Relaxed point defects in Nb3Ga (P4/mmm)

Each is one defect in a periodic cell, named by the atoms that it adds and removes. Nearby atoms may have rearranged, and its site needn't be the most stable one. Unless it was free, the lattice is the bulk crystal's, which may come from another functional.

One Nb vacancy (Ga12Nb35), relaxed in r2SCAN:
47
Lattice="-8.8349 0 3.5352 -8.8349 -8.8349 7.0704 0 0 10.6056" pbc="T T T"
Nb -4.417 -4.417 3.535
Nb -6.723 -2.112 3.535
Nb -2.122 -2.122 3.546
Nb -0.002 -0.002 3.662
Nb -6.716 -4.415 5.3
Nb -4.431 -2.119 5.295
Ga -8.83 -2.268 5.362
Nb -6.717 -6.717 7.048
Nb -2.105 -2.105 7.036
Nb -10.947 -6.723 7.07
Nb -8.83 -4.538 7.075
Nb -4.416 -4.416 7.066
Nb -6.716 -2.106 7.088
Nb -4.417 0 7.07
Nb -13.25 -6.716 8.836
Nb -10.954 -4.431 8.831
Nb -6.71 -4.428 8.833
Ga -8.833 -2.362 8.805
Nb -4.406 -2.125 8.843
Ga -2.215 -0.009 8.818
Ga -11.103 -8.83 8.897
Ga -8.826 -6.62 8.858
Ga -6.472 -0.002 8.871
Nb -13.373 -8.83 10.61
Nb -10.941 -6.716 10.623
Nb -6.729 -6.729 10.64
Nb -8.835 -4.417 10.606
Nb -4.418 -4.418 10.609
Nb -6.728 -2.119 10.588
Nb -2.118 -2.118 10.628
Nb -4.297 -0.005 10.601
Ga -11.197 -8.833 12.34
Ga -6.567 -0.005 12.314
Ga -15.455 -8.826 12.393
Nb -13.263 -6.71 12.369
Ga -8.837 -6.472 12.406
Nb -10.959 -4.406 12.378
Nb -6.716 -4.404 12.381
Ga -8.844 -2.215 12.353
Nb -4.42 -2.118 12.376
Nb -8.833 -8.833 14.014
Nb -10.954 -6.728 14.123
Nb -6.713 -6.713 14.13
Nb -8.839 -4.297 14.136
Ga -8.84 -6.567 15.85
Nb -13.239 -6.716 15.916
Nb -10.953 -4.42 15.911
